Relaxed crystal structures

BeAlB (F-43m), relaxed in PBE:
{"group": "F-43m", "cell": {"a": 4.962}, "sites": [["B", "4a", 0, 0, 0], ["Al", "4c", 0.25, 0.25, 0.25], ["Be", "4d", 0.75, 0.75, 0.75]]}

AlSiB6 (Cmmm), relaxed in PBE:
{"group": "Cmmm", "cell": {"a": 6.168, "b": 8.557, "c": 6.513}, "sites": [["B", "8p", 0.1573, 0.1738, 0], ["B", "8o", 0.2302, 0, 0.1388], ["B", "8n", 0, 0.1063, 0.213], ["Si", "4l", 0, 0.5, 0.3151], ["Al", "4j", 0, 0.2223, 0.5]]}

MnAlSi (Fdd2), relaxed in PBE:
{"group": "Fdd2", "cell": {"a": 4.488, "b": 8.463, "c": 7.735}, "sites": [["Mn", "8a", 0, 0, 0], ["Al", "8a", 0, 0, 0.3339], ["Si", "8a", 0, 0, 0.6753]]}

MnAlSi (P3112), no spin, relaxed in PBE:
{"group": "P3_112", "cell": {"a": 4.459, "c": 6.4}, "sites": [["Mn", "3a", 0.4986, 0.5014, "1/3"], ["Al", "3a", 0.8355, 0.1645, "1/3"], ["Si", "3a", 0.173, 0.827, "1/3"]]}

ReAlSi (Fdd2), relaxed in PBE:
{"group": "Fdd2", "cell": {"a": 4.633, "b": 8.833, "c": 8.034}, "sites": [["Re", "8a", 0, 0, 0], ["Al", "8a", 0, 0, 0.3369], ["Si", "8a", 0, 0, 0.6704]]}

Mn3BeAlSi4 (Fdd2), relaxed in PBE:
{"group": "Fdd2", "cell": {"a": 4.343, "b": 8.242, "c": 22.712}, "sites": [["Mn", "8a", 0, 0, 0], ["Mn", "8a", 0, 0, 0.3306], ["Mn", "8a", 0, 0, 0.6658], ["Be", "8a", 0, 0, 0.1104], ["Al", "8a", 0, 0, 0.4422], ["Si", "8a", 0, 0, 0.7751], ["Si", "8a", 0, 0, 0.219], ["Si", "8a", 0, 0, 0.5598], ["Si", "8a", 0, 0, 0.8859]]}

Cu5Al2B3S10 (C2), relaxed in PBE:
{"group": "C2", "cell": {"a": 5.115, "b": 24.496, "c": 5.113, "beta": 89.95}, "sites": [["Al", "2a", 0, 0, 0], ["Al", "2a", 0, 0.6105, 0], ["B", "2b", 0, 0.7157, 0.5], ["B", "2b", 0, 0.3063, 0.5], ["B", "2a", 0, 0.3969, 0], ["Cu", "2b", 0, 0.499, 0.5], ["Cu", "2b", 0, 0.1173, 0.5], ["Cu", "2a", 0, 0.2137, 0], ["Cu", "2a", 0, 0.8061, 0], ["Cu", "2b", 0, 0.8983, 0.5], ["S", "4c", 0.2393, 0.0568, 0.2538], ["S", "4c", 0.712, 0.1693, 0.271], ["S", "4c", 0.7482, 0.261, 0.6974], ["S", "4c", 0.1979, 0.3514, 0.7528], ["S", "4c", 0.2268, 0.4431, 0.2173]]}
